Relaxed structures from a DFT study of the reaction Si-N + NH3 → Si-NH2 + H-N of one molecule with one Si-N bond in hydrogenated amorphous silicon carbonitride (SiCN:H) with 21% H (modelled as Si46N32C26H28)

They can include metastable forms, forms that only their symmetry keeps from distorting, and reference structures, such as a clean host or a free molecule. Many lattices were held, and may come from another functional. Learned potentials proposed many of the starting structures, and made any amorphous part.

A cell of the film after the reaction (26 C, 31 H, 33 N and 46 Si atoms), relaxed in r2SCAN+rVV10:
136
Lattice="11.2932 -0.0652 0.0186 -0.0687 11.1147 0.2766 0.0202 0.2723 11.0325" pbc="T T T"
N 8.786 1.591 0.192
C 5.427 1.467 0.44
N 8.23 5.859 0.389
Si 1.447 2.787 0.478
Si 6.922 9.203 0.573
N 2.637 11.013 0.592
Si 9.869 2.881 0.777
C 4.515 4.526 0.821
C 5.229 9.858 0.757
Si 2.896 5.497 0.916
N 11.044 10.905 0.901
H 10.823 7.329 1.018
N 11.164 6.394 1.235
Si 4.329 8.284 1.243
H 9.175 8.973 1.243
C 8.514 9.857 1.298
C 5.991 7.32 1.37
N 0.077 2.368 1.471
Si 4.534 2.783 1.496
C 2.791 2.298 1.59
Si 5.682 0.154 1.787
Si 5.599 5.423 1.909
Si 2.765 0.515 1.979
H 10.575 4.309 2.081
Si 8.388 5.362 2.062
Si 11.272 0.682 2.173
C 9.573 3.951 2.249
N 6.967 4.434 2.281
H 2.455 2.816 2.498
N 7.07 0.382 2.598
C 2.251 5.791 2.835
Si 0.381 6.253 2.836
N 3.58 8.404 2.845
N 1.388 0.246 2.961
N 8.154 6.793 3.05
H 6.645 9.444 3.028
Si 8.467 10.762 3.026
Si 6.47 7.272 3.184
C 4.174 11.149 3.215
C 5.028 2.818 3.324
C 9.908 0.82 3.353
H 11.216 4.912 3.375
C 5.04 6.054 3.516
Si 9.77 2.688 3.641
Si 6.817 3.322 3.607
Si 3.459 6.919 3.699
N 6.297 8.845 3.78
H 1.767 3.22 3.97
C 10.765 7.323 4.073
Si 3.884 9.58 4.078
H -0.033 8.364 4.171
Si 4.624 1.243 4.301
N 8.192 2.645 4.265
Si 2.161 4.595 4.325
Si 8.906 7.687 4.344
Si 4.812 4.406 4.353
C 8.667 9.63 4.593
N 6.328 4.237 4.954
N 2.417 9.646 5.047
Si 1.634 11.166 4.959
H 6.903 1.249 5.169
C 6.103 0.532 5.262
N 10.469 3.074 5.346
Si 6.74 9.858 5.267
C 3.027 1.235 5.355
N 1.044 5.223 5.385
Si 9.687 11.055 5.357
N 3.538 4.51 5.455
N 3.287 7.176 5.486
H 2.677 2.24 5.594
Si 11.261 6.494 5.641
N 7.919 6.847 5.623
N 4.937 9.34 5.596
H 4.917 8.339 5.807
Si 8.804 2.688 5.873
Si 7.043 5.307 5.964
C 0.131 11.175 6.058
H 0.186 1.068 6.222
H 5.841 0.513 6.338
H 3.274 0.796 6.339
Si 2.356 8.455 6.288
N 8.859 0.962 6.388
Si 0.221 4.119 6.407
H 7.724 7.515 6.378
H 4.529 9.807 6.408
N 8.123 4.105 6.578
Si 3.812 5.883 6.575
H 7.111 9.383 6.648
C 0.685 7.884 6.653
H 11.191 8.555 6.858
H 0.316 10.495 6.898
N 5.632 5.825 6.979
C 10.622 5.509 7.125
Si 9.179 4.667 7.748
N 1.145 3.624 7.945
Si 0.706 6.566 7.92
H 6.818 7.862 7.993
Si 8.82 1.116 8.122
C 2.611 6.067 8.114
C 3.003 8.892 8.089
H 4.103 8.924 8.194
Si 6.564 6.449 8.298
H 2.66 9.911 8.325
C 9.623 2.806 8.353
H 4.494 3.388 8.357
H 6.432 1.017 8.546
N 8.15 5.705 8.666
N 7.292 1.235 9.045
Si 2.46 4.458 8.976
H 4.257 0.385 9.179
Si 11.258 3.056 9.151
N 4.129 3.844 9.198
H 10.41 10.651 9.166
H 9.046 2.893 9.275
Si 2.476 7.569 9.389
N 9.561 11.113 9.487
C 0.591 7.214 9.608
H 8.071 8.852 9.559
H 1.042 10.651 9.643
H 11.199 8.001 9.726
N 5.846 6.241 9.825
N 1.05 2.104 10.086
Si 5.37 4.591 10.214
Si 8.392 4.944 10.198
N 7.348 8.589 10.218
N 6.982 3.827 10.314
C 10.259 4.365 10.392
Si 1.186 0.431 10.545
Si 7.122 2.122 10.566
H 4.292 7.079 10.585
Si 4.362 0.37 10.664
C 1.749 4.777 10.825
Si 0.19 5.819 10.787
Si 6.928 7.094 10.905
Si 9.527 0.243 10.961
C 3.364 7.447 11.071

A cell of the film after the gas was taken out (26 C, 28 H, 32 N and 46 Si atoms), relaxed in r2SCAN+rVV10:
132
Lattice="11.2932 -0.0652 0.0186 -0.0687 11.1147 0.2766 0.0202 0.2723 11.0325" pbc="T T T"
N 8.813 1.606 0.163
C 5.478 1.475 0.391
N 8.243 5.871 0.396
Si 1.46 2.801 0.451
N 2.662 11.027 0.5
Si 6.924 9.189 0.585
C 5.238 9.869 0.687
Si 9.89 2.901 0.762
C 4.551 4.528 0.795
Si 2.927 5.499 0.867
N 11.069 10.909 0.856
H 10.835 7.357 0.952
Si 4.319 8.281 1.121
N 11.198 6.431 1.169
H 9.181 8.993 1.25
C 8.519 9.877 1.282
C 5.993 7.384 1.364
C 2.81 2.293 1.548
N 0.093 2.369 1.466
Si 4.566 2.775 1.465
Si 5.719 0.154 1.732
Si 2.785 0.496 1.892
Si 5.632 5.431 1.89
Si 0.008 0.721 2.126
H 10.582 4.319 2.092
Si 8.364 5.402 2.078
C 9.575 3.969 2.248
N 6.983 4.428 2.281
H 2.482 2.789 2.472
N 7.042 0.386 2.655
N 3.514 8.373 2.677
C 4.262 0.047 2.822
C 2.251 5.796 2.783
Si 0.389 6.277 2.776
N 1.429 0.157 2.894
Si 8.428 10.751 2.993
N 8.036 6.886 3.05
Si 6.315 7.388 3.242
C 9.919 0.78 3.319
C 5.057 2.793 3.298
H 11.207 4.957 3.339
C 5.025 6.037 3.462
Si 9.777 2.667 3.622
Si 6.837 3.295 3.6
Si 3.464 6.925 3.63
Si 4.111 9.511 3.82
H 1.773 3.244 3.904
C 10.743 7.348 4.022
H 11.199 8.347 4.1
N 5.777 8.85 4.087
Si 4.599 1.207 4.238
N 8.201 2.599 4.271
Si 4.829 4.394 4.314
Si 2.188 4.606 4.273
Si 8.878 7.66 4.34
C 8.572 9.599 4.574
N 6.342 4.234 4.932
Si 1.774 11.082 4.877
N 2.842 9.696 5.046
Si 6.755 9.833 5.176
C 5.899 0.34 5.324
C 3 1.28 5.262
N 10.502 3.071 5.317
N 1.067 5.244 5.32
Si 9.698 11.022 5.317
H 2.586 2.275 5.388
N 3.557 4.509 5.415
N 3.436 7.19 5.424
H 6.704 1.047 5.54
Si 0.041 6.616 5.56
N 7.94 6.833 5.632
Si 8.847 2.687 5.868
Si 7.059 5.297 5.947
C 0.198 11.059 5.932
H 0.266 1.006 5.97
Si 2.589 8.475 6.241
H 5.423 0.135 6.3
H 3.241 0.929 6.279
N 8.909 0.932 6.358
Si 0.249 4.153 6.362
H 7.703 7.514 6.361
N 8.171 4.124 6.544
Si 3.888 5.89 6.522
C 0.859 7.924 6.543
H 6.745 9.191 6.525
H 0.093 8.674 6.761
H 0.366 10.517 6.87
N 5.679 5.795 6.982
C 10.671 5.575 7.067
Si 9.228 4.726 7.698
Si 0.8 6.604 7.835
N 1.163 3.652 7.909
C 2.675 6.067 8.049
H 6.853 7.868 7.984
C 3.159 8.891 8.042
Si 8.864 1.121 8.094
H 4.26 8.928 8.136
C 9.662 2.829 8.29
H 4.537 3.415 8.319
Si 6.607 6.456 8.286
H 2.819 9.916 8.259
H 6.475 1.023 8.497
N 8.2 5.727 8.652
Si 2.497 4.47 8.93
N 7.332 1.266 8.991
H 4.31 0.436 9.112
Si 11.278 3.084 9.117
H 9.032 2.955 9.174
N 4.165 3.848 9.169
H 10.432 10.647 9.155
Si 2.559 7.571 9.309
C 0.658 7.24 9.527
N 9.585 11.119 9.466
H -0.018 8.1 9.626
H 8.118 8.86 9.576
H 1.047 10.684 9.57
N 5.89 6.248 9.815
N 1.053 2.127 10.057
Si 5.404 4.596 10.188
Si 8.427 4.967 10.186
N 7.384 8.597 10.221
N 7.021 3.846 10.284
C 10.287 4.384 10.368
Si 1.2 0.449 10.483
Si 7.157 2.141 10.519
H 4.337 7.039 10.51
Si 4.401 0.393 10.596
Si 0.232 5.848 10.725
C 1.777 4.787 10.781
Si 9.546 0.255 10.939
Si 6.95 7.111 10.905
C 3.405 7.419 10.981

A cell of the film with the gas or its products, at a minimum along the reaction's path (26 C, 31 H, 33 N and 46 Si atoms), relaxed in r2SCAN+rVV10:
136
Lattice="10.6766 -0.1583 -0.1676 -0.1569 11.6929 0.0446 -0.16 0.0459 11.3852" pbc="T T T"
H 1.875 7.585 0.103
Si 3.749 9.565 0.131
Si 6.607 5.168 0.176
C 6.668 11.162 0.195
H 2.066 1.48 0.342
H 1.226 4.751 0.443
N 5.666 6.659 0.437
C 3.69 11.349 0.375
H 7.436 0.333 0.484
Si 4.729 3.027 0.501
H 1.25 11.325 0.767
C 9.497 7.357 1.247
H 7.025 3.099 1.337
C 6.213 3.841 1.359
H -0.11 7.267 1.378
H 1.768 9.025 1.414
Si 9.229 9.166 1.405
N 4.833 9.027 1.527
H 9.947 0.737 1.711
N 3.9 2.189 1.754
H 2.596 7.494 1.792
Si 6.076 10.305 1.803
H 9.028 6.669 1.949
Si 5.018 7.316 1.936
Si 3.97 0.489 2.076
N 2.071 9.554 2.231
Si 1.067 11.18 2.22
H 3.094 9.531 2.326
N 10.434 9.823 2.329
H 6.004 4.087 2.402
C 7.629 9.472 2.352
H 0.607 1.92 2.505
H 2.893 5.977 2.455
C 3.225 7.012 2.527
H 6.324 0.814 2.626
C 0.118 0.941 2.572
H 3.905 2.705 2.637
H 6.971 6.046 2.733
C 5.641 0.019 2.986
H 1.694 9.041 3.028
H 7.977 10.3 3.009
H 3.932 4.659 3.086
N 2.699 0.087 3.202
C 6.275 6.696 3.281
Si 7.319 8.249 3.707
H 1.438 4.295 3.797
Si 10.219 9.068 3.828
Si 10.258 0.455 4.106
H 8.566 1.999 4.135
N 3.965 4.751 4.096
H 0.794 8.45 4.142
N 8.977 7.905 4.25
N 8.674 1.022 4.412
Si 2.954 7.607 4.354
H 1.425 1.963 4.71
Si 5.242 5.814 4.698
N 9.932 10.454 4.74
H 6.21 2.005 4.797
Si 2.339 4.895 4.816
Si 2.966 11.25 4.831
N 6.425 9.14 4.893
Si 5.865 0.571 4.986
C 3.254 9.381 5.031
N 1.78 6.566 5.151
N 4.389 7.183 5.167
N 0.646 1.642 5.287
H 7.5 6.562 5.613
Si 4.889 8.729 5.58
N 4.278 0.485 5.757
Si 8.744 7.299 5.862
N 1.742 11.157 6.006
Si 8.636 0.859 6.137
H 2.088 2.977 6.222
H 9.473 2.994 6.156
C 7.074 -0.077 6.441
C 2.474 3.979 6.383
Si 9.969 9.874 6.379
C 5.557 5.238 6.452
Si 0.85 7.081 6.544
Si 2.146 9.615 6.536
Si 6.986 9.718 6.453
H 6.504 4.706 6.63
N 9.934 6.286 6.609
N 0.629 8.812 6.57
Si 1.035 0.709 6.689
N 8.806 2.486 6.74
C 8.532 8.852 6.936
C 10.056 -0.103 6.99
Si 4.276 3.981 7.062
H 7.689 6.013 7.298
C 5.531 8.843 7.327
Si 4.126 1.006 7.515
N 4.962 2.502 7.678
Si 5.571 6.869 7.714
Si 2.048 4.734 8.066
C 2.189 1.013 8.196
C 1.444 6.477 8.213
C 7.335 6.526 8.187
Si 6.948 0.338 8.296
C 2.78 9.536 8.288
Si 8.929 2.729 8.444
Si 10.229 5.999 8.373
N 3.638 4.571 8.491
Si 8.232 8.054 8.603
Si 4.593 9.82 8.591
N 9.136 4.462 8.749
Si 9.835 -0.066 8.775
C 5.014 11.62 8.787
N 7.368 1.977 8.877
N 10.128 1.613 9.142
Si 2.603 7.763 9.148
Si 1.928 11.02 9.084
N 8.063 11.082 9.136
C 4.411 6.929 9.242
Si 5.852 2.715 9.261
N 1.261 3.862 9.309
Si 1.145 2.147 9.432
Si 7.661 5.168 9.352
C 9.8 7.485 9.492
N 0.309 10.681 9.5
C 6.067 4.423 9.844
Si 4.39 5.167 9.822
C 7.286 8.391 10.22
N 4.715 9.338 10.271
Si 5.545 7.841 10.437
Si 0.031 9.19 10.384
N 5.09 1.982 10.641
Si 7.727 10.164 10.568
Si 5.104 0.243 10.655
C 1.911 8.51 10.848
Si 1.907 3.917 10.975
N 7.991 5.645 10.98
Si 8.631 7.21 10.959
N 1.654 2.232 11.057
N 3.578 4.373 11.186
N 9.355 9.782 11.192

A cell of the film after the reaction (26 C, 31 H, 33 N and 46 Si atoms), relaxed in r2SCAN+rVV10:
136
Lattice="10.6766 -0.1583 -0.1676 -0.1569 11.6929 0.0446 -0.16 0.0459 11.3852" pbc="T T T"
H 1.757 7.656 0.13
H 2.285 1.408 0.191
Si 6.606 5.197 0.165
C 6.701 11.204 0.216
Si 3.593 9.638 0.386
C 3.756 11.445 0.45
H 7.472 0.386 0.468
Si 4.763 3.062 0.519
H 1.229 4.667 0.498
N 5.672 6.672 0.453
H 1.214 11.26 0.675
H 10.377 6.982 1.25
H 7.062 3.135 1.326
C 9.345 7.362 1.256
C 6.251 3.877 1.359
Si 9.169 9.171 1.414
H 9.949 0.386 1.642
N 5.002 9.041 1.566
H 2.656 7.334 1.682
N 3.943 2.261 1.803
Si 6.136 10.355 1.838
H 8.779 6.705 1.913
N 2.476 9.633 1.945
Si 5.085 7.354 1.966
H 2.08 8.711 2.042
H 0.503 8.882 2.011
Si 4.043 0.563 2.104
Si 1.266 11.091 2.137
H 0.542 1.684 2.3
H 6.053 4.128 2.403
N -0.002 9.659 2.428
C 0.116 0.693 2.497
H 3.036 5.943 2.509
C 3.273 7.004 2.516
C 7.717 9.587 2.458
H 6.39 0.862 2.678
H 3.985 2.785 2.679
H 3.15 9.663 2.709
H 7.012 6.041 2.776
C 5.692 0.076 3.028
H 3.965 4.622 3.128
H 8.073 10.388 3.136
N 2.745 0.104 3.194
C 6.323 6.71 3.308
Si 7.359 8.274 3.742
H 1.476 4.304 3.799
Si 10.352 8.916 3.904
Si 10.292 0.392 4.054
H 8.585 1.929 4.051
N 3.996 4.741 4.135
H 0.923 8.305 4.094
Si 2.942 7.634 4.33
N 9.023 7.856 4.273
N 8.71 0.968 4.372
H 1.461 1.92 4.641
N 9.996 10.387 4.643
Si 5.254 5.836 4.721
H 6.233 2.039 4.844
Si 2.361 4.896 4.838
Si 2.979 11.27 4.835
N 6.436 9.141 4.922
Si 5.87 0.604 5
C 3.26 9.402 5.017
N 4.388 7.21 5.134
N 0.665 1.617 5.205
N 1.809 6.561 5.175
H 7.489 6.561 5.619
Si 4.885 8.741 5.591
N 4.278 0.512 5.763
Si 8.735 7.285 5.888
N 1.744 11.161 5.994
Si 8.635 0.867 6.097
H 9.467 3.011 6.115
H 2.069 2.98 6.237
Si 9.957 9.87 6.331
C 7.071 -0.054 6.44
C 2.448 3.983 6.41
C 5.525 5.274 6.487
N 0.623 8.806 6.5
Si 2.147 9.617 6.519
Si 6.968 9.737 6.479
Si 1.031 0.723 6.646
N 9.929 6.287 6.624
Si 0.853 7.067 6.554
N 8.81 2.491 6.699
H 6.469 4.744 6.682
C 10.049 -0.104 6.927
C 8.525 8.867 6.927
Si 4.249 4.003 7.088
H 7.641 6.06 7.29
C 5.497 8.879 7.359
Si 4.117 1.019 7.53
N 4.934 2.524 7.701
Si 5.534 6.906 7.755
Si 2.02 4.751 8.094
C 2.169 1.02 8.172
C 1.415 6.495 8.239
C 7.306 6.563 8.193
Si 6.932 0.362 8.292
C 2.743 9.541 8.284
Si 8.917 2.748 8.409
Si 10.206 6.023 8.387
N 3.613 4.612 8.509
Si 8.193 8.094 8.602
Si 9.817 -0.051 8.726
N 9.112 4.477 8.725
Si 4.547 9.835 8.678
C 5.005 11.638 8.811
N 7.359 2.006 8.852
Si 1.873 11.013 9.027
N 10.123 1.624 9.091
N 8.055 11.105 9.121
Si 2.56 7.794 9.194
Si 5.848 2.741 9.269
N 1.244 3.869 9.337
Si 7.64 5.187 9.332
C 4.379 6.971 9.285
Si 1.14 2.151 9.418
C 9.75 7.522 9.496
N 0.263 10.692 9.474
C 6.049 4.455 9.834
Si 4.372 5.202 9.84
C 7.232 8.448 10.215
Si 0.007 9.209 10.387
N 4.582 9.381 10.383
Si 5.475 7.921 10.502
Si 7.718 10.209 10.569
Si 5.116 0.269 10.687
N 5.124 2.014 10.662
C 1.818 8.557 10.845
Si 8.559 7.244 10.933
N 1.676 2.186 11.04
Si 1.921 3.881 10.995
N 7.987 5.661 10.953
N 3.58 4.38 11.2
N 9.338 9.828 11.234

A cell of the film with the gas or its products, at a minimum along the reaction's path (26 C, 31 H, 33 N and 46 Si atoms), relaxed in r2SCAN+rVV10:
136
Lattice="10.6766 -0.1583 -0.1676 -0.1569 11.6929 0.0446 -0.16 0.0459 11.3852" pbc="T T T"
H 2.105 1.382 0.24
Si 6.453 5.14 0.194
H 1.74 7.614 0.235
Si 3.629 9.526 0.211
C 6.585 11.147 0.209
C 3.563 11.319 0.342
H 7.339 0.337 0.469
Si 4.575 2.95 0.525
H 1.068 4.64 0.483
N 5.519 6.63 0.474
H 1.313 11.048 0.812
H 10.409 6.964 1.272
C 9.362 7.292 1.285
C 6.012 3.827 1.383
H 6.831 3.107 1.514
Si 9.245 9.108 1.459
N 4.787 9.047 1.554
H 9.75 0.568 1.705
N 3.768 2.076 1.791
Si 6.048 10.286 1.826
Si 3.852 0.352 2.046
H 8.823 6.648 1.978
Si 4.898 7.353 1.981
H 2.498 7.939 1.997
Si 0.934 11.111 2.219
H 5.664 4.188 2.349
H 2.568 6.228 2.334
C 10.626 0.646 2.36
H 0.403 1.795 2.415
C 7.657 9.515 2.404
N -0.011 9.682 2.474
H 6.16 0.81 2.649
H 6.873 6.125 2.635
C 3.061 7.183 2.554
H 3.792 2.605 2.668
C 5.536 -0.036 2.997
H 3.795 4.715 3.076
H 7.97 10.342 3.076
N 2.424 11.433 3.158
C 6.204 6.743 3.254
H 6.757 3.562 3.696
Si 7.284 8.25 3.72
H 1.371 4.309 3.824
Si 10.3 8.905 3.864
Si 10.168 0.343 4.106
H 8.513 1.898 4.115
N 3.891 4.744 4.09
H 7.737 4.788 4.201
H 0.836 8.296 4.246
N 8.947 7.828 4.271
N 8.588 0.924 4.412
N 6.902 4.247 4.437
Si 2.9 7.589 4.396
H 1.313 1.948 4.689
Si 5.285 5.707 4.7
N 9.894 10.343 4.687
H 6.107 1.9 4.812
Si 2.291 4.884 4.848
Si 2.864 11.105 4.833
N 6.372 9.113 4.921
Si 5.749 0.478 4.991
N 4.382 7.122 5.11
C 3.189 9.305 5.121
N 0.556 1.557 5.249
N 1.754 6.533 5.241
H 7.115 3.72 5.292
H 7.413 6.53 5.641
Si 4.837 8.647 5.599
N 4.152 0.433 5.727
Si 8.671 7.255 5.888
N 1.647 11.083 6.019
Si 8.528 0.793 6.14
H 1.991 2.936 6.245
H 9.435 2.883 6.182
C 2.36 3.945 6.411
Si 9.883 9.808 6.362
Si 6.898 9.665 6.492
C 6.812 11.563 6.505
C 5.386 5.261 6.553
N 9.847 6.231 6.645
Si 0.774 7.028 6.598
N 0.539 8.759 6.615
Si 2.063 9.554 6.594
Si 0.946 0.648 6.677
N 8.683 2.441 6.722
H 6.311 4.731 6.825
C 8.448 8.805 6.96
C 9.802 11.529 7.009
Si 4.143 3.964 7.113
H 7.564 6.005 7.329
C 5.438 8.795 7.364
Si 4.016 0.965 7.508
N 4.845 2.467 7.678
Si 5.439 6.838 7.771
Si 1.915 4.69 8.106
C 2.081 0.97 8.19
C 7.218 6.504 8.23
Si 6.843 0.288 8.315
C 1.332 6.437 8.282
C 2.673 9.493 8.345
Si 8.802 2.686 8.446
Si 10.118 5.964 8.418
N 3.492 4.494 8.559
Si 8.129 8.024 8.642
Si 4.488 9.771 8.627
N 8.999 4.413 8.77
C 4.907 11.577 8.79
Si 9.577 11.57 8.805
N 7.247 1.937 8.881
N 10.012 1.562 9.108
Si 1.829 10.986 9.111
Si 2.492 7.727 9.232
N 7.968 11.033 9.154
Si 5.728 2.675 9.276
N 1.105 3.814 9.334
C 4.287 6.891 9.299
Si 1.025 2.097 9.421
Si 7.531 5.129 9.379
C 9.691 7.452 9.544
N 0.207 10.647 9.522
C 5.934 4.384 9.86
Si 4.251 5.124 9.869
C 7.181 8.366 10.268
N 4.594 9.309 10.316
Si -0.048 9.161 10.442
Si 5.427 7.817 10.487
Si 7.651 10.133 10.613
Si 5.004 0.189 10.659
N 4.973 1.932 10.657
C 1.799 8.495 10.937
Si 1.764 3.841 10.998
N 7.849 5.604 11.013
Si 8.505 7.166 10.996
N 1.521 2.144 11.056
N 3.429 4.305 11.228
N 9.287 9.774 11.257

A cell of the film after the reaction (26 C, 31 H, 33 N and 46 Si atoms), relaxed in r2SCAN+rVV10:
136
Lattice="10.6766 -0.1583 -0.1676 -0.1569 11.6929 0.0446 -0.16 0.0459 11.3852" pbc="T T T"
C 6.711 11.135 0.085
H 1.841 7.676 0.218
Si 3.705 9.579 0.162
C 3.623 11.386 0.199
H 2.147 1.527 0.341
Si 6.572 5.253 0.252
H 7.464 0.309 0.382
N 5.633 6.742 0.478
Si 4.722 3.04 0.622
H 1.247 4.793 0.568
H 1.323 11.072 0.671
H 10.521 7.023 1.209
C 9.474 7.345 1.248
Si 9.315 9.145 1.413
H 6.986 3.221 1.534
C 6.155 3.938 1.478
N 4.838 9.117 1.525
H 9.874 0.683 1.673
Si 6.171 10.295 1.675
N 3.824 2.137 1.802
Si 3.967 0.403 1.919
H 8.945 6.685 1.933
Si 4.944 7.414 1.959
H 2.561 8.038 2.023
Si 1.008 11.145 2.091
H 6.336 0.892 2.188
H 2.61 6.307 2.257
C 7.713 9.499 2.342
H 0.585 1.85 2.373
N 0.037 9.762 2.434
C 0.096 0.875 2.469
H 5.9 4.233 2.498
C 3.109 7.242 2.539
C 5.779 0.072 2.671
H 3.746 2.61 2.705
H 6.876 6.088 2.699
H 8.016 10.328 3.018
N 2.541 11.369 2.969
H 3.674 4.745 3.077
C 6.21 6.734 3.284
Si 7.318 8.268 3.698
H 1.265 4.336 3.846
Si 10.358 8.985 3.826
Si 10.367 0.415 4.06
H 8.678 1.994 4.072
N 3.771 4.82 4.088
N 8.992 7.93 4.242
H 0.852 8.332 4.215
N 8.782 1.028 4.386
Si 2.887 7.57 4.39
Si 6.135 0.402 4.574
H 6.246 1.906 4.593
Si 2.949 10.97 4.594
Si 5.144 5.787 4.694
N 10.071 10.438 4.679
Si 2.164 4.923 4.883
N 6.388 9.172 4.859
C 3.111 9.239 5.071
N 4.459 11.567 5.134
N 0.818 1.584 5.188
H 0.417 2.521 5.223
N 1.705 6.589 5.201
N 4.357 7.171 5.196
H 3.196 1.997 5.502
H 7.484 6.575 5.591
Si 4.835 8.738 5.56
H 4.823 1.995 5.706
Si 8.728 7.322 5.85
N 1.989 11.279 6.018
Si 8.744 0.863 6.128
H 4.425 11.476 6.147
N 3.938 2.153 6.19
H 8.556 3.223 6.208
C 7.143 -0.043 6.357
H 1.77 3.108 6.418
C 5.442 5.144 6.437
Si 6.956 9.742 6.433
Si 9.964 9.888 6.359
C 2.175 4.108 6.488
N 9.912 6.343 6.637
Si 0.829 7.146 6.597
N 0.621 8.892 6.619
Si 2.148 9.678 6.595
Si 1.134 0.74 6.685
N 8.985 2.47 6.748
H 6.386 4.62 6.653
C 8.503 8.877 6.908
C 10.144 -0.099 6.976
Si 4.112 3.875 7.089
H 7.629 5.991 7.292
C 5.487 8.889 7.31
Si 5.492 6.848 7.702
Si 4.012 1.35 7.89
N 4.969 2.688 8.149
Si 1.951 4.852 8.143
Si 6.946 0.422 8.232
C 7.277 6.527 8.169
C 2.145 1.101 8.324
C 1.392 6.59 8.285
Si 10.191 6.063 8.397
C 2.752 9.607 8.35
Si 8.951 2.766 8.466
N 3.551 4.669 8.486
Si 8.192 8.062 8.578
Si 4.565 9.863 8.599
C 5.153 -0.002 8.699
Si 9.854 -0.048 8.758
N 9.088 4.501 8.756
N 7.402 2.035 8.912
N 10.11 1.634 9.143
N 8.068 11.111 9.068
Si 2.575 7.82 9.215
Si 1.948 11.093 9.227
C 4.382 6.948 9.272
N 1.208 3.944 9.414
Si 7.62 5.209 9.392
Si 1.088 2.223 9.504
Si 5.963 2.783 9.515
C 9.761 7.534 9.503
N 0.311 10.728 9.55
Si 4.345 5.161 9.839
C 6.042 4.504 9.978
C 7.264 8.41 10.196
N 4.685 9.368 10.278
Si 5.518 7.876 10.442
Si 0.035 9.222 10.411
Si 7.752 10.169 10.499
Si 5.149 0.247 10.639
N 5.241 1.972 10.862
C 1.886 8.561 10.921
N 7.975 5.682 11.018
Si 8.603 7.246 10.959
N 1.561 2.273 11.143
Si 1.88 3.955 11.06
N 3.567 4.341 11.225
N 9.353 9.817 11.212
